Relaxed structures from a DFT study of RuCp2 adsorbed on bare TiN(100)

They can include metastable forms and reference structures, such as a clean host or a free molecule. Learned potentials proposed many of the starting structures, and made any amorphous part.

A slab (C10H10N52RuTi52), relaxed in r2SCAN+rVV10 with the first 52 atoms held:
125
Lattice="10.77 0 0 0 10.77 0 0 0 27" pbc="T T F"
N 0 0 5
Ti 2.071 0.414 5
N 4.142 0.828 5
Ti 6.213 1.243 5
N 8.285 1.657 5
Ti 10.356 2.071 5
N 1.657 2.485 5
Ti 3.728 2.9 5
N 5.799 3.314 5
Ti 7.87 3.728 5
N 9.941 4.142 5
Ti 1.243 4.557 5
N 3.314 4.971 5
Ti 5.385 5.385 5
N 7.456 5.799 5
Ti 9.527 6.213 5
N 0.828 6.628 5
Ti 2.9 7.042 5
N 4.971 7.456 5
Ti 7.042 7.87 5
N 9.113 8.285 5
Ti 0.414 8.699 5
N 2.485 9.113 5
Ti 4.557 9.527 5
N 6.628 9.941 5
Ti 8.699 10.356 5
Ti 0 0 7.112
N 2.071 0.414 7.112
Ti 4.142 0.828 7.112
N 6.213 1.243 7.112
Ti 8.285 1.657 7.112
N 10.356 2.071 7.112
Ti 1.657 2.485 7.112
N 3.728 2.9 7.112
Ti 5.799 3.314 7.112
N 7.87 3.728 7.112
Ti 9.941 4.142 7.112
N 1.243 4.557 7.112
Ti 3.314 4.971 7.112
N 5.385 5.385 7.112
Ti 7.456 5.799 7.112
N 9.527 6.213 7.112
Ti 0.828 6.628 7.112
N 2.9 7.042 7.112
Ti 4.971 7.456 7.112
N 7.042 7.87 7.112
Ti 9.113 8.285 7.112
N 0.414 8.699 7.112
Ti 2.485 9.113 7.112
N 4.557 9.527 7.112
Ti 6.628 9.941 7.112
N 8.699 10.356 7.112
N 0 0.001 9.241
Ti 2.072 0.418 9.226
N 4.142 0.828 9.238
Ti 6.212 1.243 9.225
N 8.285 1.657 9.241
Ti 10.359 2.072 9.226
N 1.656 2.485 9.238
Ti 3.726 2.9 9.213
N 5.8 3.314 9.238
Ti 7.871 3.727 9.222
N 9.942 4.142 9.24
Ti 1.245 4.554 9.226
N 3.314 4.971 9.238
Ti 5.383 5.384 9.226
N 7.456 5.799 9.24
Ti 9.528 6.213 9.221
N 0.829 6.628 9.24
Ti 2.9 7.04 9.223
N 4.97 7.456 9.241
Ti 7.04 7.87 9.222
N 9.113 8.285 9.24
Ti 0.415 8.7 9.221
N 2.485 9.114 9.24
Ti 4.556 9.528 9.223
N 6.627 9.941 9.24
Ti 8.698 10.357 9.222
Ti 0 0.001 11.231
Ti 4.142 0.835 11.234
Ti 8.284 1.658 11.231
Ti 1.665 2.487 11.242
Ti 5.795 3.313 11.231
Ti 9.942 4.142 11.23
Ti 3.315 4.964 11.236
Ti 7.456 5.798 11.23
Ti 0.829 6.629 11.229
Ti 4.969 7.455 11.232
Ti 9.113 8.285 11.23
Ti 2.486 9.113 11.23
Ti 6.626 9.941 11.232
N 3.731 2.9 11.319
N 2.071 0.412 11.379
N 6.214 1.243 11.386
N 10.354 2.071 11.392
N 7.871 3.729 11.388
N 1.24 4.559 11.377
N 5.386 5.385 11.385
N 9.527 6.214 11.385
N 2.898 7.043 11.39
N 7.042 7.87 11.386
N 0.413 8.699 11.386
N 4.556 9.526 11.39
N 8.698 10.356 11.386
H 1.213 2.582 14.12
C 2.282 2.734 14.202
H 2.473 4.969 14.231
H 3.085 0.642 14.266
C 3.275 1.705 14.291
C 2.951 4 14.269
C 4.554 2.335 14.408
C 4.354 3.751 14.394
H 5.504 1.827 14.479
H 5.126 4.504 14.455
Ru 3.317 2.898 16.114
H 0.886 2.599 17.707
C 1.952 2.734 17.804
H 2.176 4.962 17.84
H 2.726 0.634 17.861
C 2.927 1.694 17.884
C 2.635 3.987 17.874
C 4.213 2.303 18.005
C 4.033 3.72 17.998
H 5.156 1.784 18.087
H 4.815 4.459 18.076

A slab (C10H10N52RuTi52), relaxed in r2SCAN+rVV10 with the first 52 atoms held:
125
Lattice="10.77 0 0 0 10.77 0 0 0 27" pbc="T T F"
N 0 0 5
Ti 2.071 0.414 5
N 4.142 0.828 5
Ti 6.213 1.243 5
N 8.285 1.657 5
Ti 10.356 2.071 5
N 1.657 2.485 5
Ti 3.728 2.9 5
N 5.799 3.314 5
Ti 7.87 3.728 5
N 9.941 4.142 5
Ti 1.243 4.557 5
N 3.314 4.971 5
Ti 5.385 5.385 5
N 7.456 5.799 5
Ti 9.527 6.213 5
N 0.828 6.628 5
Ti 2.9 7.042 5
N 4.971 7.456 5
Ti 7.042 7.87 5
N 9.113 8.285 5
Ti 0.414 8.699 5
N 2.485 9.113 5
Ti 4.557 9.527 5
N 6.628 9.941 5
Ti 8.699 10.356 5
Ti 0 0 7.112
N 2.071 0.414 7.112
Ti 4.142 0.828 7.112
N 6.213 1.243 7.112
Ti 8.285 1.657 7.112
N 10.356 2.071 7.112
Ti 1.657 2.485 7.112
N 3.728 2.9 7.112
Ti 5.799 3.314 7.112
N 7.87 3.728 7.112
Ti 9.941 4.142 7.112
N 1.243 4.557 7.112
Ti 3.314 4.971 7.112
N 5.385 5.385 7.112
Ti 7.456 5.799 7.112
N 9.527 6.213 7.112
Ti 0.828 6.628 7.112
N 2.9 7.042 7.112
Ti 4.971 7.456 7.112
N 7.042 7.87 7.112
Ti 9.113 8.285 7.112
N 0.414 8.699 7.112
Ti 2.485 9.113 7.112
N 4.557 9.527 7.112
Ti 6.628 9.941 7.112
N 8.699 10.356 7.112
N 0 0 9.24
Ti 2.072 0.415 9.221
N 4.142 0.829 9.24
Ti 6.212 1.244 9.225
N 8.284 1.657 9.241
Ti 10.354 2.072 9.221
N 1.657 2.486 9.24
Ti 3.73 2.903 9.226
N 5.799 3.313 9.238
Ti 7.867 3.728 9.226
N 9.941 4.142 9.24
Ti 1.245 4.558 9.224
N 3.313 4.971 9.238
Ti 5.384 5.384 9.213
N 7.457 5.799 9.238
Ti 9.528 6.213 9.222
N 0.829 6.627 9.241
Ti 2.901 7.04 9.226
N 4.971 7.457 9.238
Ti 7.041 7.869 9.225
N 9.113 8.284 9.24
Ti 0.415 8.697 9.222
N 2.486 9.113 9.24
Ti 4.557 9.527 9.222
N 6.627 9.941 9.241
Ti 8.697 10.355 9.222
Ti -0.001 0 11.23
Ti 4.142 0.829 11.23
Ti 8.283 1.657 11.232
Ti 1.656 2.486 11.229
Ti 5.798 3.321 11.239
Ti 9.941 4.143 11.231
Ti 3.321 4.972 11.239
Ti 7.451 5.799 11.232
Ti 0.829 6.626 11.232
Ti 4.971 7.451 11.232
Ti 9.113 8.283 11.231
Ti 2.486 9.114 11.23
Ti 6.626 9.941 11.232
N 5.386 5.388 11.318
N 2.07 0.414 11.385
N 6.213 1.242 11.391
N 10.355 2.071 11.385
N 3.726 2.897 11.376
N 7.871 3.728 11.384
N 1.242 4.555 11.391
N 9.528 6.214 11.388
N 2.899 7.044 11.382
N 7.042 7.87 11.386
N 0.414 8.699 11.386
N 4.556 9.528 11.388
N 8.699 10.355 11.386
H 5.528 2.948 14.177
C 5.392 4.02 14.232
H 3.159 4.245 14.172
C 4.135 4.709 14.232
C 6.431 4.999 14.339
C 4.4 6.111 14.339
H 7.491 4.793 14.36
C 5.818 6.29 14.404
H 3.657 6.895 14.353
H 6.337 7.234 14.476
Ru 5.166 5.1 16.112
H 5.42 2.709 17.773
C 5.269 3.776 17.839
H 3.04 3.975 17.77
C 4.008 4.446 17.837
C 6.295 4.764 17.944
C 4.254 5.85 17.941
H 7.357 4.575 17.972
C 5.668 6.046 18.007
H 3.504 6.625 17.968
H 6.173 6.995 18.092

A slab (C10H10N52RuTi52), relaxed in r2SCAN+rVV10 with the first 52 atoms held:
125
Lattice="10.77 0 0 0 10.77 0 0 0 27" pbc="T T F"
N 0 0 5
Ti 2.071 0.414 5
N 4.142 0.828 5
Ti 6.213 1.243 5
N 8.285 1.657 5
Ti 10.356 2.071 5
N 1.657 2.485 5
Ti 3.728 2.9 5
N 5.799 3.314 5
Ti 7.87 3.728 5
N 9.941 4.142 5
Ti 1.243 4.557 5
N 3.314 4.971 5
Ti 5.385 5.385 5
N 7.456 5.799 5
Ti 9.527 6.213 5
N 0.828 6.628 5
Ti 2.9 7.042 5
N 4.971 7.456 5
Ti 7.042 7.87 5
N 9.113 8.285 5
Ti 0.414 8.699 5
N 2.485 9.113 5
Ti 4.557 9.527 5
N 6.628 9.941 5
Ti 8.699 10.356 5
Ti 0 0 7.112
N 2.071 0.414 7.112
Ti 4.142 0.828 7.112
N 6.213 1.243 7.112
Ti 8.285 1.657 7.112
N 10.356 2.071 7.112
Ti 1.657 2.485 7.112
N 3.728 2.9 7.112
Ti 5.799 3.314 7.112
N 7.87 3.728 7.112
Ti 9.941 4.142 7.112
N 1.243 4.557 7.112
Ti 3.314 4.971 7.112
N 5.385 5.385 7.112
Ti 7.456 5.799 7.112
N 9.527 6.213 7.112
Ti 0.828 6.628 7.112
N 2.9 7.042 7.112
Ti 4.971 7.456 7.112
N 7.042 7.87 7.112
Ti 9.113 8.285 7.112
N 0.414 8.699 7.112
Ti 2.485 9.113 7.112
N 4.557 9.527 7.112
Ti 6.628 9.941 7.112
N 8.699 10.356 7.112
N -0.001 0 9.24
Ti 2.07 0.415 9.221
N 4.142 0.829 9.239
Ti 6.216 1.245 9.226
N 8.285 1.656 9.238
Ti 10.352 2.072 9.226
N 1.656 2.485 9.24
Ti 3.729 2.9 9.223
N 5.799 3.314 9.238
Ti 7.87 3.726 9.213
N 9.942 4.142 9.238
Ti 1.242 4.556 9.223
N 3.314 4.97 9.241
Ti 5.386 5.383 9.226
N 7.456 5.8 9.238
Ti 9.527 6.212 9.225
N 0.828 6.627 9.24
Ti 2.9 7.04 9.222
N 4.971 7.456 9.24
Ti 7.043 7.871 9.222
N 9.113 8.285 9.241
Ti 0.413 8.698 9.222
N 2.485 9.113 9.24
Ti 4.558 9.528 9.221
N 6.628 9.942 9.24
Ti 8.698 10.358 9.226
Ti 10.769 0 11.231
Ti 4.141 0.829 11.229
Ti 8.283 1.665 11.241
Ti 1.657 2.486 11.23
Ti 5.806 3.315 11.236
Ti 9.935 4.142 11.234
Ti 3.315 4.969 11.232
Ti 7.456 5.795 11.231
Ti 0.829 6.626 11.232
Ti 4.972 7.457 11.231
Ti 9.112 8.284 11.231
Ti 2.485 9.113 11.23
Ti 6.628 9.942 11.231
N 7.87 3.731 11.319
N 2.071 0.413 11.385
N 6.211 1.24 11.377
N 10.358 2.071 11.38
N 3.727 2.898 11.39
N 1.244 4.556 11.39
N 5.385 5.386 11.385
N 9.527 6.214 11.386
N 2.9 7.042 11.386
N 7.041 7.871 11.388
N 0.414 8.698 11.386
N 4.556 9.527 11.385
N 8.699 10.354 11.392
H 8.378 1.269 14.132
H 5.884 2.301 14.224
C 8.127 2.32 14.207
C 6.804 2.867 14.265
H 10.135 3.314 14.276
C 9.058 3.405 14.292
C 6.919 4.289 14.382
C 8.311 4.62 14.399
H 6.099 4.988 14.434
H 8.728 5.614 14.467
Ru 7.858 3.346 16.111
H 8.437 0.978 17.721
H 5.931 1.967 17.82
C 8.17 2.019 17.811
C 6.842 2.543 17.862
H 10.158 3.047 17.889
C 9.081 3.115 17.898
C 6.933 3.964 17.981
C 8.317 4.318 18.004
H 6.102 4.649 18.046
H 8.715 5.317 18.088

A slab (C10H10N52RuTi52), relaxed in r2SCAN+rVV10 with the first 52 atoms held:
125
Lattice="10.77 0 0 0 10.77 0 0 0 27" pbc="T T F"
N 0 0 5
Ti 2.071 0.414 5
N 4.142 0.828 5
Ti 6.213 1.243 5
N 8.285 1.657 5
Ti 10.356 2.071 5
N 1.657 2.485 5
Ti 3.728 2.9 5
N 5.799 3.314 5
Ti 7.87 3.728 5
N 9.941 4.142 5
Ti 1.243 4.557 5
N 3.314 4.971 5
Ti 5.385 5.385 5
N 7.456 5.799 5
Ti 9.527 6.213 5
N 0.828 6.628 5
Ti 2.9 7.042 5
N 4.971 7.456 5
Ti 7.042 7.87 5
N 9.113 8.285 5
Ti 0.414 8.699 5
N 2.485 9.113 5
Ti 4.557 9.527 5
N 6.628 9.941 5
Ti 8.699 10.356 5
Ti 0 0 7.112
N 2.071 0.414 7.112
Ti 4.142 0.828 7.112
N 6.213 1.243 7.112
Ti 8.285 1.657 7.112
N 10.356 2.071 7.112
Ti 1.657 2.485 7.112
N 3.728 2.9 7.112
Ti 5.799 3.314 7.112
N 7.87 3.728 7.112
Ti 9.941 4.142 7.112
N 1.243 4.557 7.112
Ti 3.314 4.971 7.112
N 5.385 5.385 7.112
Ti 7.456 5.799 7.112
N 9.527 6.213 7.112
Ti 0.828 6.628 7.112
N 2.9 7.042 7.112
Ti 4.971 7.456 7.112
N 7.042 7.87 7.112
Ti 9.113 8.285 7.112
N 0.414 8.699 7.112
Ti 2.485 9.113 7.112
N 4.557 9.527 7.112
Ti 6.628 9.941 7.112
N 8.699 10.356 7.112
N -0.001 0 9.24
Ti 2.071 0.416 9.222
N 4.142 0.829 9.24
Ti 6.214 1.244 9.225
N 8.285 1.656 9.237
Ti 10.354 2.074 9.226
N 1.656 2.486 9.241
Ti 3.728 2.9 9.222
N 5.798 3.314 9.238
Ti 7.871 3.729 9.213
N 9.942 4.143 9.238
Ti 1.24 4.556 9.224
N 3.314 4.971 9.24
Ti 5.388 5.385 9.226
N 7.456 5.8 9.238
Ti 9.525 6.21 9.226
N 0.829 6.627 9.24
Ti 2.901 7.041 9.221
N 4.972 7.456 9.241
Ti 7.043 7.869 9.225
N 9.113 8.284 9.24
Ti 0.414 8.698 9.221
N 2.486 9.113 9.24
Ti 4.558 9.528 9.222
N 6.628 9.941 9.241
Ti 8.698 10.356 9.222
Ti 10.769 -0.001 11.23
Ti 4.142 0.83 11.231
Ti 8.284 1.662 11.231
Ti 1.656 2.487 11.232
Ti 5.804 3.314 11.231
Ti 9.934 4.141 11.239
Ti 3.314 4.97 11.231
Ti 7.457 5.791 11.239
Ti 0.83 6.627 11.229
Ti 4.973 7.456 11.232
Ti 9.113 8.284 11.23
Ti 2.486 9.113 11.23
Ti 6.629 9.943 11.232
N 7.869 3.725 11.319
N 2.071 0.414 11.386
N 6.214 1.243 11.386
N 10.356 2.07 11.383
N 3.727 2.9 11.388
N 1.244 4.558 11.391
N 5.384 5.385 11.384
N 9.529 6.217 11.375
N 2.9 7.043 11.385
N 7.042 7.872 11.391
N 0.415 8.699 11.385
N 4.557 9.528 11.386
N 8.7 10.355 11.388
C 9.139 4.397 14.223
H 10.132 4.821 14.155
C 7.91 5.135 14.226
H 7.817 6.211 14.163
C 8.819 3.007 14.342
C 6.834 4.199 14.347
H 9.53 2.195 14.358
C 7.395 2.885 14.417
H 5.783 4.447 14.37
H 6.84 1.963 14.499
Ru 8.107 4.061 16.113
H 10.265 5.172 17.738
C 9.292 4.712 17.82
C 8.039 5.398 17.832
H 7.9 6.465 17.76
C 9.031 3.313 17.935
H 9.772 2.529 17.959
C 7.616 3.133 18.019
C 7.003 4.422 17.955
H 5.944 4.623 17.994
H 7.101 2.19 18.116

A slab (C10H10N52RuTi52), relaxed in rev-vdW-DF2 with the first 52 atoms held:
125
Lattice="10.7851 0 0 0 10.7851 0 0 0 27.0378" pbc="T T F"
N 0 0 5.007
Ti 2.074 0.415 5.007
N 4.148 0.829 5.007
Ti 6.222 1.245 5.007
N 8.297 1.659 5.007
Ti 10.37 2.074 5.007
N 1.659 2.489 5.007
Ti 3.733 2.904 5.007
N 5.807 3.319 5.007
Ti 7.881 3.733 5.007
N 9.955 4.148 5.007
Ti 1.245 4.563 5.007
N 3.319 4.978 5.007
Ti 5.393 5.393 5.007
N 7.466 5.807 5.007
Ti 9.54 6.222 5.007
N 0.829 6.637 5.007
Ti 2.904 7.052 5.007
N 4.978 7.466 5.007
Ti 7.052 7.881 5.007
N 9.126 8.297 5.007
Ti 0.415 8.711 5.007
N 2.489 9.126 5.007
Ti 4.563 9.54 5.007
N 6.637 9.955 5.007
Ti 8.711 10.37 5.007
Ti 0 0 7.122
N 2.074 0.415 7.122
Ti 4.148 0.829 7.122
N 6.222 1.245 7.122
Ti 8.297 1.659 7.122
N 10.37 2.074 7.122
Ti 1.659 2.489 7.122
N 3.733 2.904 7.122
Ti 5.807 3.319 7.122
N 7.881 3.733 7.122
Ti 9.955 4.148 7.122
N 1.245 4.563 7.122
Ti 3.319 4.978 7.122
N 5.393 5.393 7.122
Ti 7.466 5.807 7.122
N 9.54 6.222 7.122
Ti 0.829 6.637 7.122
N 2.904 7.052 7.122
Ti 4.978 7.466 7.122
N 7.052 7.881 7.122
Ti 9.126 8.297 7.122
N 0.415 8.711 7.122
Ti 2.489 9.126 7.122
N 4.563 9.54 7.122
Ti 6.637 9.955 7.122
N 8.711 10.37 7.122
Ti 2.075 0.418 9.235
N 4.148 0.829 9.249
Ti 6.221 1.244 9.234
Ti 10.373 2.075 9.235
N 1.659 2.489 9.249
Ti 3.732 2.903 9.223
N 5.808 3.319 9.249
Ti 7.882 3.733 9.231
Ti 1.246 4.56 9.235
N 3.318 4.978 9.249
Ti 5.391 5.392 9.234
Ti 9.541 6.221 9.23
Ti 2.904 7.05 9.232
Ti 7.051 7.881 9.231
Ti 0.415 8.712 9.23
Ti 4.562 9.541 9.232
Ti 8.71 10.371 9.231
N 0 0.001 9.254
N 8.296 1.659 9.254
N 9.956 4.148 9.254
N 7.466 5.807 9.253
N 0.83 6.637 9.253
N 4.977 7.466 9.254
N 9.126 8.296 9.253
N 2.489 9.126 9.253
N 6.636 9.955 9.254
Ti -0.001 0.001 11.245
Ti 4.148 0.835 11.247
Ti 8.296 1.661 11.247
Ti 5.804 3.318 11.243
Ti 9.956 4.148 11.246
Ti 3.319 4.972 11.247
Ti 7.467 5.806 11.246
Ti 0.83 6.638 11.244
Ti 4.976 7.465 11.247
Ti 9.126 8.296 11.245
Ti 2.489 9.125 11.245
Ti 6.635 9.955 11.246
Ti 1.667 2.49 11.254
N 3.737 2.904 11.337
N 2.073 0.412 11.392
N 6.223 1.245 11.4
N 10.369 2.074 11.406
N 7.882 3.734 11.401
N 1.242 4.565 11.391
N 5.393 5.392 11.399
N 9.54 6.223 11.399
N 2.902 7.052 11.403
N 7.051 7.881 11.399
N 0.414 8.711 11.399
N 4.563 9.539 11.403
N 8.71 10.37 11.399
H 1.235 2.391 14.142
C 2.298 2.618 14.225
H 3.249 0.575 14.278
C 3.365 1.657 14.307
C 2.879 3.932 14.3
H 2.331 4.871 14.262
C 4.601 2.376 14.429
C 4.302 3.781 14.425
H 5.592 1.931 14.496
H 5.026 4.59 14.486
Ru 3.324 2.843 16.142
H 0.913 2.344 17.741
C 1.972 2.566 17.836
H 2.914 0.522 17.893
C 3.03 1.602 17.915
C 2.556 3.873 17.908
H 2.016 4.816 17.88
C 4.269 2.314 18.036
C 3.976 3.718 18.031
H 5.256 1.868 18.123
H 4.702 4.523 18.114

A slab (C10H10N52RuTi52), relaxed in vdW-DF2 with the first 52 atoms held:
125
Lattice="11.0371 0 0 0 11.0371 0 0 0 27.6696" pbc="T T F"
N 0 0 5.124
Ti 2.122 0.424 5.124
N 4.245 0.849 5.124
Ti 6.367 1.274 5.124
N 8.491 1.698 5.124
Ti 10.613 2.122 5.124
N 1.698 2.547 5.124
Ti 3.821 2.972 5.124
N 5.943 3.396 5.124
Ti 8.065 3.821 5.124
N 10.188 4.245 5.124
Ti 1.274 4.67 5.124
N 3.396 5.094 5.124
Ti 5.519 5.519 5.124
N 7.641 5.943 5.124
Ti 9.763 6.367 5.124
N 0.849 6.792 5.124
Ti 2.972 7.217 5.124
N 5.094 7.641 5.124
Ti 7.217 8.065 5.124
N 9.339 8.491 5.124
Ti 0.424 8.915 5.124
N 2.547 9.339 5.124
Ti 4.67 9.763 5.124
N 6.792 10.188 5.124
Ti 8.915 10.613 5.124
Ti 0 0 7.288
N 2.122 0.424 7.288
Ti 4.245 0.849 7.288
N 6.367 1.274 7.288
Ti 8.491 1.698 7.288
N 10.613 2.122 7.288
Ti 1.698 2.547 7.288
N 3.821 2.972 7.288
Ti 5.943 3.396 7.288
N 8.065 3.821 7.288
Ti 10.188 4.245 7.288
N 1.274 4.67 7.288
Ti 3.396 5.094 7.288
N 5.519 5.519 7.288
Ti 7.641 5.943 7.288
N 9.763 6.367 7.288
Ti 0.849 6.792 7.288
N 2.972 7.217 7.288
Ti 5.094 7.641 7.288
N 7.217 8.065 7.288
Ti 9.339 8.491 7.288
N 0.424 8.915 7.288
Ti 2.547 9.339 7.288
N 4.67 9.763 7.288
Ti 6.792 10.188 7.288
N 8.915 10.613 7.288
Ti 3.819 2.971 9.447
Ti 8.066 3.82 9.449
Ti 9.764 6.367 9.449
Ti 2.972 7.215 9.449
Ti 7.216 8.065 9.45
Ti 0.424 8.916 9.448
Ti 8.913 10.613 9.449
N 0 0 9.481
Ti 2.123 0.427 9.453
N 4.245 0.848 9.476
Ti 6.366 1.273 9.452
N 8.49 1.698 9.482
Ti 10.615 2.123 9.453
N 1.697 2.547 9.476
N 5.944 3.396 9.476
N 10.188 4.245 9.481
Ti 1.274 4.667 9.453
N 3.396 5.095 9.476
Ti 5.518 5.518 9.452
N 7.641 5.943 9.481
N 0.849 6.792 9.481
N 5.094 7.641 9.482
N 9.339 8.49 9.48
N 2.547 9.339 9.481
Ti 4.669 9.764 9.451
N 6.792 10.188 9.481
Ti 11.036 0 11.516
Ti 4.245 0.853 11.515
Ti 8.49 1.699 11.518
Ti 1.703 2.548 11.52
Ti 5.941 3.396 11.512
Ti 10.188 4.245 11.517
Ti 3.396 5.091 11.514
Ti 7.641 5.942 11.517
Ti 0.849 6.793 11.516
Ti 5.093 7.64 11.518
Ti 9.339 8.49 11.517
Ti 2.547 9.338 11.516
Ti 6.791 10.188 11.517
N 2.122 0.422 11.649
N 3.823 2.972 11.612
N 6.367 1.274 11.656
N 10.612 2.122 11.66
N 8.066 3.821 11.656
N 1.273 4.671 11.651
N 5.518 5.518 11.656
N 9.763 6.368 11.654
N 2.971 7.217 11.657
N 7.216 8.066 11.654
N 0.424 8.914 11.654
N 4.669 9.763 11.658
N 8.914 10.612 11.654
H 1.259 2.452 14.662
H 3.203 0.572 14.754
C 3.352 1.639 14.816
C 2.318 2.639 14.757
H 2.437 4.882 14.837
C 2.945 3.93 14.86
H 5.583 1.841 14.999
C 4.615 2.314 14.95
C 4.362 3.728 14.977
H 5.108 4.505 15.051
Ru 3.351 2.782 16.756
H 0.926 2.337 18.439
H 2.848 0.438 18.535
C 1.986 2.512 18.526
C 3.007 1.504 18.576
C 2.623 3.795 18.629
H 2.126 4.751 18.635
C 4.276 2.163 18.71
C 4.038 3.579 18.744
H 5.236 1.679 18.788
H 4.79 4.345 18.851
